Relaxed point defects in In4Sb3As (P-43m)

Each is one defect in a periodic cell, named by the atoms that it adds and removes. Nearby atoms may have rearranged, and its site needn't be the most stable one. Unless it was free, the lattice is the bulk crystal's, which may come from another functional.

One interstitial Bi atom (As6BiIn24Sb18, charge -3), relaxed in r2SCAN+rVV10:
49
Lattice="6.413 -6.413 6.413 6.413 -6.413 -6.413 6.413 12.8261 0" pbc="T T T"
In 8.085 -5.032 -4.977
In 11.257 4.846 -4.881
Sb 9.653 -6.726 -3.181
Sb 6.469 -3.285 -3.209
Bi 9.62 -3.232 -3.191
Sb 12.765 -3.138 -3.219
Sb 9.573 0.248 -3.205
Sb 12.803 3.187 -3.229
Sb 6.476 3.276 -3.212
Sb 9.612 6.348 -3.193
In 4.912 1.526 -1.703
In 14.261 -1.404 -1.586
In 11.371 7.827 -1.584
In 17.709 1.527 -1.495
In 11.227 1.694 -1.504
In 14.384 4.674 -1.509
In 7.954 4.89 -1.475
In 7.982 11.206 -1.543
In 11.185 -4.969 -1.413
In 8.026 -1.477 -1.425
Sb 3.235 3.2 -0.241
Sb 16 -3.079 -0.12
As 6.412 6.526 -0.052
Sb 9.662 9.5 -0.093
As 6.512 -6.458 -0.008
As 12.895 -6.424 0.01
As 6.338 0.009 -0.004
As 12.723 0.048 0.017
As 6.418 12.741 -0.027
Sb 16.045 3.103 0.094
Sb 9.614 3.305 0.111
Sb 9.633 -3.196 0.31
In 4.797 5.019 1.431
In 11.373 -8.013 1.511
In 14.382 -4.708 1.45
In 4.88 -1.703 1.469
In 7.861 1.59 1.499
In 7.976 7.982 1.537
In 14.345 1.462 1.575
In 11.317 4.961 1.569
In 7.98 -4.963 1.673
In 11.259 -1.438 1.714
Sb 12.846 3.226 3.15
Sb 9.677 -6.554 3.207
Sb 6.394 -3.273 3.211
Sb 9.55 0.153 3.227
Sb 9.626 6.468 3.216
In 7.937 -1.524 4.754
In 11.281 1.653 4.833

One interstitial Bi atom (As6BiIn24Sb18, charge -1), loosely relaxed in r2SCAN+rVV10:
49
Lattice="6.413 -6.413 6.413 6.413 -6.413 -6.413 6.413 12.8261 0" pbc="T T T"
Bi 7.187 -7.068 -5.33
In 11.269 -1.533 -4.755
In 8.037 -4.499 -4.592
In 11.158 4.72 -4.29
Sb 12.869 -3.217 -3.158
Sb 9.632 0.054 -3.141
Sb 6.475 3.122 -3.138
Sb 9.708 -6.271 -3.037
Sb 6.354 -3.06 -2.973
Sb 9.507 6.492 -2.997
Sb 12.859 2.971 -2.909
In 14.533 -1.551 -1.652
In 8.083 -8.015 -1.499
In 4.884 1.528 -1.469
In 4.891 -4.877 -1.381
In 11.439 -4.862 -1.385
In 7.975 -1.414 -1.438
In 7.893 4.849 -1.442
In 11.332 1.327 -1.306
Sb 3.142 -3.104 -0.07
Sb 9.792 -9.708 -0.002
As 6.479 -6.478 0.03
Sb 9.667 -3.157 -0.007
Sb 16.224 -3.072 0.024
As 12.899 -0.298 0.04
Sb 9.66 3.194 -0.002
Sb 3.251 3.277 0.017
As 6.318 6.405 0.032
As 12.985 -6.414 0.095
As 6.403 0.051 0.108
In 14.484 1.337 1.35
In 7.841 8.05 1.437
In 7.959 -4.801 1.481
In 14.538 -4.762 1.512
In 11.361 -7.953 1.556
In 4.757 -1.46 1.585
In 7.987 1.604 1.566
In 11.292 4.85 1.59
In 11.297 -1.649 1.694
Sb 12.894 2.955 2.919
Sb 9.553 6.537 3.008
Sb 9.718 -6.29 3.08
Sb 6.461 -3.082 3.115
Sb 9.659 0.058 3.208
In 14.457 4.758 4.361
In 4.941 -4.818 4.635
In 8.02 -1.495 4.847
In 11.346 1.591 4.843
As 12.127 5.622 5.222

One interstitial Bi atom (As6BiIn24Sb18, atomic moments summing to 0.6 μB), loosely relaxed in r2SCAN+rVV10:
49
Lattice="6.413 -6.413 6.413 6.413 -6.413 -6.413 6.413 12.8261 0" pbc="T T T"
Bi 7.389 -7.064 -5.301
In 7.996 1.506 -4.805
In 11.055 4.635 -4.65
In 8.189 -4.451 -4.604
Sb 12.865 -3.201 -3.173
Sb 9.688 0.035 -3.139
Sb 12.835 3.106 -3.062
Sb 6.463 3.167 -3.147
Sb 9.624 6.477 -3.149
Sb 9.788 -6.27 -3.042
Sb 6.401 -3.076 -3.038
In 8.068 -7.957 -1.553
In 14.472 -1.525 -1.625
In 4.974 -4.919 -1.472
In 8.01 -1.442 -1.461
In 4.913 1.54 -1.472
In 7.99 4.881 -1.523
In 11.467 -4.831 -1.37
In 11.356 1.444 -1.377
Sb 9.691 -9.656 0.002
As 6.489 -6.478 0.034
Sb 15.983 -3.299 -0.034
Sb 3.261 -3.201 -0.045
Sb 9.656 -3.187 0.007
As 12.877 -0.184 0.042
Sb 9.66 3.216 0.001
Sb 3.316 3.333 -0.02
As 6.403 6.422 -0.025
As 12.897 -6.478 0.116
As 6.437 0.037 0.084
In 14.417 1.441 1.427
In 7.887 8.036 1.444
In 7.968 -4.831 1.514
In 11.258 -7.969 1.607
In 11.289 -1.621 1.645
In 4.839 -1.491 1.594
In 7.989 1.606 1.56
In 4.927 4.919 1.609
In 11.264 4.887 1.584
Sb 12.843 3.067 3.036
Sb 9.554 6.537 3.073
Sb 9.646 -6.318 3.199
Sb 6.458 -3.153 3.178
Sb 9.63 0.026 3.191
In 14.444 4.734 4.601
In 4.885 -4.812 4.75
In 11.312 1.541 4.833
In 7.989 -1.503 4.862
As 11.958 5.596 5.473

One interstitial Bi atom (As12BiIn48Sb36, charge +1), relaxed in r2SCAN+rVV10:
97
Lattice="6.413 12.8261 6.413 6.413 6.413 -12.8261 -6.413 12.8261 -6.413" pbc="T T T"
In 1.729 21.07 -17.424
Sb 3.208 12.824 -16.02
Sb 0.074 15.943 -15.962
Sb 3.231 19.216 -15.982
Sb 3.208 25.616 -16.026
In 4.847 14.393 -14.366
In 1.535 17.711 -14.328
In 4.869 20.784 -14.349
Sb 3.164 9.683 -12.819
As 0 12.845 -12.807
As 6.413 12.862 -12.807
Sb -3.205 16.026 -12.822
Sb 3.197 16.033 -12.801
As -0.021 19.238 -12.797
As 6.394 19.224 -12.804
Sb 3.197 22.442 -12.819
In 4.861 11.32 -11.286
In -1.568 17.686 -11.262
In 4.849 17.695 -11.259
In 1.533 20.8 -11.272
In 7.82 20.871 -11.286
In 4.853 24.111 -11.293
In 1.538 14.39 -11.25
Sb 3.194 12.825 -9.603
Sb -0.021 16.032 -9.598
Sb 6.394 16.001 -9.618
Sb 3.181 19.234 -9.619
Sb 6.347 22.479 -9.554
Sb 3.214 25.674 -9.64
Sb 3.155 6.411 -9.547
Sb 6.351 9.722 -9.509
In 1.53 11.274 -7.96
In -1.555 14.352 -7.954
In 1.533 17.693 -7.955
In 1.578 24.108 -7.992
In 7.929 24.16 -7.952
In 4.843 7.959 -7.925
In 7.948 11.343 -7.882
In 4.831 14.378 -7.94
In 7.739 17.741 -7.895
In 4.763 20.818 -7.942
In 4.854 27.184 -7.935
As 10.375 18.304 -7.313
As -0.015 6.44 -6.382
Sb -3.153 9.575 -6.415
Sb 3.178 9.618 -6.395
As -0.004 12.822 -6.404
As 6.358 12.841 -6.361
Sb 9.595 15.85 -6.382
Sb 3.176 16.028 -6.397
Sb -3.157 16.085 -6.425
As 0.025 19.266 -6.416
As 6.278 19.289 -6.354
Sb 3.172 22.475 -6.369
Bi -6.269 12.92 -6.345
In -1.555 11.292 -4.874
In -1.503 17.728 -4.882
In 7.994 20.744 -4.909
In 4.922 24.086 -4.882
In 1.526 7.987 -4.829
In 4.825 11.264 -4.839
In 1.523 14.379 -4.848
In 4.767 17.709 -4.827
In 1.499 20.824 -4.832
In 7.801 14.359 -4.741
In 11.21 17.562 -4.624
Sb 0.071 3.274 -3.286
Sb 3.263 25.632 -3.25
Sb 3.195 6.417 -3.201
Sb -0.022 9.644 -3.181
Sb 6.41 9.625 -3.201
Sb 3.183 12.828 -3.191
Sb -0.015 16.03 -3.193
Sb 3.164 19.268 -3.171
Sb -0.075 22.448 -3.189
Sb 6.455 22.415 -3.229
Sb 6.346 16.108 -3.141
In 1.674 23.99 -1.659
In 4.869 7.952 -1.562
In 4.904 20.781 -1.572
In 1.535 4.903 -1.519
In 1.542 11.284 -1.526
In 4.847 14.363 -1.542
In 1.577 17.645 -1.537
In 7.932 17.709 -1.465
In -1.515 20.693 -1.534
As 6.454 12.829 -0.053
Sb 3.215 9.604 -0.017
Sb 3.217 15.998 0.043
As 0.043 19.18 0.008
In 4.913 11.281 1.452
In 7.982 14.34 1.529
In 4.853 17.728 1.533
In 1.575 20.762 1.517
In 1.59 7.967 1.565
Sb 3.193 12.828 3.035
In 4.77 14.608 4.71

One interstitial Bi atom (As12BiIn48Sb36, charge +3), relaxed in r2SCAN+rVV10:
97
Lattice="6.413 12.8261 6.413 6.413 6.413 -12.8261 -6.413 12.8261 -6.413" pbc="T T T"
In 1.338 20.574 -17.88
Sb 3.211 12.812 -16.012
Sb 0.011 16.04 -16.011
Sb 3.2 19.253 -16.014
Bi 3.207 22.446 -16.025
Sb 3.208 25.618 -16.014
In 4.843 14.385 -14.374
In 1.512 17.689 -14.315
In 4.904 27.19 -14.323
In 5.065 20.571 -14.156
Sb 3.205 9.618 -12.8
As 0.015 12.837 -12.809
As 6.386 12.838 -12.826
Sb 3.206 16.033 -12.808
As -0.022 19.216 -12.783
Sb 3.218 22.452 -12.835
As 6.445 25.675 -12.778
As 6.565 19.088 -12.656
In 4.858 11.308 -11.289
In 1.546 14.373 -11.263
In 7.929 14.355 -11.292
In -1.575 17.665 -11.255
In 1.52 20.761 -11.278
In 4.905 24.142 -11.255
In 4.862 17.619 -11.21
In 8.013 20.829 -11.215
In 7.989 27.221 -11.233
Sb 3.206 6.42 -9.611
Sb 6.435 9.62 -9.597
Sb -3.213 12.836 -9.602
Sb 3.205 12.814 -9.597
Sb -0.01 16.021 -9.598
Sb 6.436 15.984 -9.563
Sb 9.619 19.207 -9.606
Sb 3.25 19.266 -9.636
Sb 6.414 22.445 -9.597
Sb 0.032 22.488 -9.641
Sb 3.218 25.651 -9.604
In 1.545 11.255 -7.962
In 1.602 17.68 -8.033
In 11.225 20.827 -8.001
In 4.859 7.921 -7.916
In -1.521 14.336 -7.942
In 4.779 14.426 -7.944
In 7.947 17.703 -7.934
In 4.879 20.797 -7.933
In 1.557 24.124 -7.939
In 7.96 24.118 -7.94
In 4.88 27.202 -7.943
In 7.749 11.486 -7.728
As 12.673 19.081 -6.554
As 0.164 19.393 -6.567
As 0.001 6.426 -6.384
Sb -3.2 9.625 -6.386
Sb 3.209 9.611 -6.404
As 0.017 12.803 -6.407
Sb -3.202 16.037 -6.371
Sb 9.589 15.992 -6.423
Sb 3.172 16.075 -6.362
As 6.415 19.243 -6.389
Sb 3.25 22.488 -6.407
Sb 3.206 28.851 -6.413
As 6.25 12.979 -6.232
In -1.327 17.905 -5.063
In 1.541 7.966 -4.851
In -1.517 11.278 -4.872
In 1.533 14.351 -4.876
In 1.629 20.844 -4.851
In 4.779 11.273 -4.798
In 7.969 14.433 -4.771
In 11.216 17.627 -4.832
In 4.876 17.712 -4.84
In 7.952 20.798 -4.846
In 4.89 24.14 -4.844
Sb 0.012 3.206 -3.194
Sb 3.202 6.403 -3.189
Sb -0.003 9.62 -3.185
Sb -0.024 16.04 -3.178
Sb 6.405 16.073 -3.15
Sb 3.207 19.239 -3.183
Sb -0.023 22.403 -3.228
Sb 6.398 22.439 -3.192
Sb 3.171 12.853 -3.146
In 4.86 8.017 -1.623
In 1.569 24.035 -1.599
In 1.511 4.9 -1.533
In 1.597 11.207 -1.532
In 4.878 14.384 -1.521
In 1.558 17.735 -1.493
In 7.965 17.725 -1.508
In 4.869 20.79 -1.521
Sb 3.244 9.57 0.041
As 6.42 12.828 0.015
Sb 3.215 16.036 0.015
In 4.878 11.29 1.548
In 7.965 14.383 1.55
In 4.873 17.708 1.561

One interstitial Bi atom (As6BiIn24Sb18, charge +3), relaxed in HSE06:
49
Lattice="6.413 -6.413 6.413 6.413 -6.413 -6.413 6.413 12.8261 0" pbc="T T T"
In 7.751 -5.075 -5.058
In 11.229 4.801 -4.86
Sb 9.596 -6.378 -3.168
Sb 6.443 -3.238 -3.171
Bi 9.619 -3.203 -3.216
Sb 12.795 -3.184 -3.176
Sb 9.652 -0.029 -3.165
Sb 12.828 3.206 -3.212
Sb 9.671 6.45 -3.241
In 4.859 1.564 -1.567
In 8.028 4.87 -1.631
In 14.368 -1.514 -1.495
In 11.344 1.543 -1.497
In 14.321 4.871 -1.505
In 11.285 7.917 -1.485
In 11.471 -5.057 -1.351
In 7.779 -1.363 -1.353
As 6.558 6.559 -0.159
Sb 9.639 -9.612 -0.038
Sb 16.012 -3.251 -0.025
Sb 3.23 -3.162 -0.027
Sb 9.624 -3.212 -0.03
As 12.863 0.02 0.041
Sb 3.208 3.201 0.049
Sb 9.606 3.197 -0.036
As 12.798 6.387 0.041
As 12.952 -6.553 0.148
As 6.295 0.131 0.145
In 5.076 5.072 1.353
In 7.932 -4.889 1.528
In 11.308 -1.524 1.525
In 14.417 1.581 1.546
In 11.238 4.833 1.547
In 11.246 -8.01 1.588
In 14.403 -4.854 1.595
In 4.843 -1.562 1.593
In 7.999 1.589 1.583
In 8.012 8.025 1.551
Sb 12.825 3.206 3.148
Sb 9.625 -6.387 3.197
Sb 6.424 -3.218 3.207
Sb 12.816 -3.199 3.204
Sb 9.618 -0.028 3.198
Sb 9.568 6.375 3.171
In 7.977 -1.573 4.848
In 11.264 1.589 4.783
In 14.392 4.824 4.78
In 11.215 7.95 4.784
As 12.685 6.262 6.256

One interstitial Bi atom (As6BiIn24Sb18, charge +2, atomic moments summing to 0.6 μB), relaxed in HSE06:
49
Lattice="6.413 -6.413 6.413 6.413 -6.413 -6.413 6.413 12.8261 0" pbc="T T T"
In 7.721 -5.059 -5.054
In 11.23 4.788 -4.86
In 7.992 1.548 -4.804
Bi 9.614 -3.198 -3.254
Sb 9.583 -6.37 -3.183
Sb 6.414 -3.256 -3.164
Sb 12.818 -3.163 -3.174
Sb 9.664 -0.032 -3.178
Sb 12.829 3.206 -3.196
Sb 9.669 6.441 -3.243
In 8.028 4.865 -1.634
In 14.376 -1.519 -1.49
In 11.336 1.53 -1.503
In 4.86 1.557 -1.545
In 14.331 4.886 -1.513
In 11.279 7.917 -1.48
In 11.501 -5.057 -1.395
In 7.741 -1.356 -1.395
As 6.571 6.563 -0.161
Sb 9.621 -3.21 -0.077
Sb 9.634 -9.613 -0.043
Sb 16.015 -3.265 -0.018
Sb 3.232 -3.151 -0.018
As 12.862 0.013 0.046
Sb 3.209 3.204 0.045
Sb 9.612 3.195 -0.037
As 12.8 6.388 0.047
As 12.94 -6.555 0.17
As 6.304 0.138 0.175
In 5.099 5.064 1.357
In 7.948 -4.87 1.514
In 11.293 -1.546 1.511
In 14.417 1.579 1.543
In 11.237 4.835 1.549
In 11.243 -8.024 1.605
In 4.839 -1.552 1.614
In 8.002 1.605 1.606
In 8.012 8.037 1.551
Sb 12.826 3.203 3.148
Sb 9.622 -6.378 3.2
Sb 6.434 -3.216 3.214
Sb 12.807 -3.204 3.208
Sb 9.624 -0.037 3.201
Sb 9.57 6.383 3.172
In 11.271 1.58 4.786
In 14.39 4.828 4.782
In 11.218 7.951 4.783
In 7.976 -1.565 4.868
As 12.677 6.253 6.253

One interstitial Bi atom (As6BiIn24Sb18, charge +1), relaxed in HSE06:
49
Lattice="6.413 -6.413 6.413 6.413 -6.413 -6.413 6.413 12.8261 0" pbc="T T T"
In 7.914 1.559 -4.747
In 8.169 -4.583 -4.551
In 11.297 4.758 -4.626
Sb 9.726 -6.403 -3.172
Sb 9.662 0.001 -3.216
Sb 6.407 3.259 -3.152
Sb 9.629 6.419 -3.151
Sb 6.372 -3.094 -3.091
Sb 12.92 3.142 -3.072
In 1.719 -1.657 -1.652
In 8.051 -7.924 -1.523
In 4.903 -4.896 -1.511
In 11.367 -4.855 -1.527
In 7.998 -1.482 -1.502
In 14.238 -1.506 -1.468
In 11.27 1.512 -1.516
In 4.88 1.559 -1.536
In 8.008 4.87 -1.508
As 16.881 -0.93 -0.902
Sb 9.66 -9.595 0.008
As 6.502 -6.396 -0.016
As 12.892 -6.391 0.029
Sb 16.112 -3.361 0.006
Sb 3.299 -3.219 0.034
Sb 9.66 -3.202 -0.034
Bi 0.194 0.105 0.047
As 6.478 0.095 0.011
Sb 3.273 3.247 0.033
Sb 9.675 3.214 -0.006
As 6.471 6.419 0.001
As 12.774 0.019 0.088
In 11.328 -7.928 1.519
In 8.032 -4.844 1.538
In 4.93 -1.468 1.498
In 14.442 1.527 1.533
In 11.408 4.835 1.476
In 7.934 8.031 1.508
In 11.247 -1.577 1.574
In 8.047 1.593 1.575
In 4.939 4.897 1.555
Sb 9.674 6.38 3.041
Sb 6.52 -3.091 3.121
Sb 9.692 -6.391 3.172
Sb 9.632 -0.015 3.216
Sb 6.457 3.218 3.204
Sb 12.88 3.177 3.186
In 4.831 -4.634 4.667
In 11.361 1.48 4.814
In 8.012 -1.527 4.913

One interstitial Bi atom (As6BiIn24Sb18, charge -3), relaxed in HSE06:
49
Lattice="6.413 -6.413 6.413 6.413 -6.413 -6.413 6.413 12.8261 0" pbc="T T T"
In 8.095 -5.024 -4.969
In 11.258 4.844 -4.876
Sb 9.655 -6.729 -3.192
Sb 6.475 -3.287 -3.209
Bi 9.622 -3.234 -3.179
Sb 12.757 -3.129 -3.22
Sb 9.575 0.251 -3.213
Sb 12.806 3.187 -3.226
Sb 6.466 3.279 -3.205
Sb 9.614 6.359 -3.198
In 4.908 1.529 -1.695
In 14.268 -1.415 -1.588
In 11.367 7.839 -1.585
In 17.705 1.526 -1.503
In 11.229 1.688 -1.517
In 14.389 4.681 -1.522
In 7.96 4.89 -1.488
In 7.99 11.205 -1.548
In 11.173 -4.965 -1.419
In 8.041 -1.48 -1.431
Sb 3.232 3.203 -0.238
Sb 15.997 -3.081 -0.107
As 6.41 6.517 -0.051
Sb 9.66 9.502 -0.086
As 6.507 -6.46 -0.006
As 12.89 -6.423 0.009
As 6.351 0.008 -0.001
As 12.727 0.046 0.017
As 6.422 12.745 -0.028
Sb 16.042 3.106 0.08
Sb 9.614 3.299 0.093
Sb 9.63 -3.197 0.312
In 4.783 5.011 1.436
In 11.368 -8.023 1.517
In 14.376 -4.701 1.461
In 4.885 -1.711 1.474
In 7.864 1.605 1.511
In 7.976 7.985 1.538
In 14.347 1.476 1.574
In 11.312 4.946 1.569
In 7.984 -4.956 1.674
In 11.253 -1.448 1.713
Sb 9.678 -6.547 3.206
Sb 6.397 -3.277 3.214
Sb 9.553 0.147 3.225
Sb 12.843 3.223 3.162
Sb 9.625 6.463 3.211
In 7.94 -1.528 4.753
In 11.269 1.652 4.839

One interstitial Bi atom (As6BiIn24Sb18, charge -1), relaxed in HSE06:
49
Lattice="6.413 -6.413 6.413 6.413 -6.413 -6.413 6.413 12.8261 0" pbc="T T T"
Bi 7.17 -7.082 -5.329
In 11.276 -1.531 -4.763
In 8.049 -4.53 -4.583
In 11.157 4.711 -4.304
Sb 12.868 -3.21 -3.154
Sb 9.639 0.041 -3.134
Sb 6.471 3.134 -3.14
Sb 9.707 -6.297 -3.042
Sb 6.365 -3.068 -2.988
Sb 9.517 6.475 -3
Sb 12.87 2.994 -2.931
In 14.53 -1.555 -1.637
In 8.075 -8.01 -1.498
In 4.879 1.538 -1.479
In 4.879 -4.861 -1.392
In 11.423 -4.859 -1.401
In 7.976 -1.43 -1.442
In 7.902 4.845 -1.443
In 11.336 1.355 -1.33
Sb 3.137 -3.101 -0.058
Sb 9.78 -9.706 -0.007
As 6.472 -6.461 0.025
Sb 9.667 -3.162 0.003
Sb 16.21 -3.089 0.03
As 12.898 -0.265 0.039
Sb 9.655 3.188 0.008
Sb 3.247 3.27 0.03
As 6.33 6.414 0.027
As 12.977 -6.407 0.085
As 6.406 0.057 0.094
In 14.484 1.355 1.378
In 7.857 8.047 1.45
In 11.364 -7.961 1.55
In 7.967 -4.805 1.494
In 14.533 -4.774 1.529
In 4.763 -1.458 1.575
In 7.984 1.601 1.578
In 11.294 4.85 1.584
In 11.3 -1.642 1.683
Sb 12.887 2.976 2.941
Sb 9.559 6.515 3.023
Sb 9.727 -6.306 3.078
Sb 6.461 -3.077 3.11
Sb 9.657 0.046 3.211
In 14.463 4.759 4.374
In 4.93 -4.809 4.624
In 11.339 1.594 4.841
In 8.019 -1.504 4.85
As 12.142 5.642 5.218

One interstitial Bi atom (As6BiIn24Sb18, atomic moments summing to 0.6 μB), relaxed in HSE06:
49
Lattice="6.413 -6.413 6.413 6.413 -6.413 -6.413 6.413 12.8261 0" pbc="T T T"
Bi 7.391 -7.053 -5.303
In 7.999 1.51 -4.801
In 11.062 4.627 -4.659
In 8.209 -4.459 -4.584
Sb 12.862 -3.196 -3.172
Sb 6.454 3.168 -3.151
Sb 9.629 6.458 -3.153
Sb 9.683 0.025 -3.136
Sb 12.848 3.12 -3.081
Sb 9.784 -6.294 -3.044
Sb 6.407 -3.081 -3.043
In 14.468 -1.532 -1.615
In 8.059 -7.956 -1.549
In 4.956 -4.907 -1.478
In 8.009 -1.453 -1.457
In 4.902 1.544 -1.479
In 7.993 4.868 -1.528
In 11.45 -4.828 -1.384
In 11.355 1.463 -1.404
Sb 9.681 -9.652 0.004
As 6.482 -6.461 0.031
Sb 15.988 -3.297 -0.033
Sb 3.251 -3.195 -0.033
Sb 9.659 -3.188 0.019
As 12.875 -0.158 0.035
Sb 9.657 3.208 0.004
Sb 3.315 3.332 -0.007
As 6.413 6.426 -0.029
As 12.897 -6.464 0.108
As 6.436 0.045 0.078
In 14.42 1.448 1.445
In 7.976 -4.832 1.528
In 7.902 8.027 1.458
In 11.267 -7.973 1.6
In 11.293 -1.613 1.639
In 4.841 -1.491 1.589
In 7.99 1.607 1.571
In 4.93 4.924 1.606
In 11.268 4.879 1.575
Sb 12.835 3.07 3.047
Sb 9.56 6.507 3.082
Sb 9.65 -6.338 3.198
Sb 6.454 -3.151 3.177
Sb 9.629 0.019 3.194
In 14.448 4.716 4.6
In 4.86 -4.801 4.733
In 11.305 1.539 4.832
In 7.99 -1.511 4.864
As 11.98 5.628 5.484
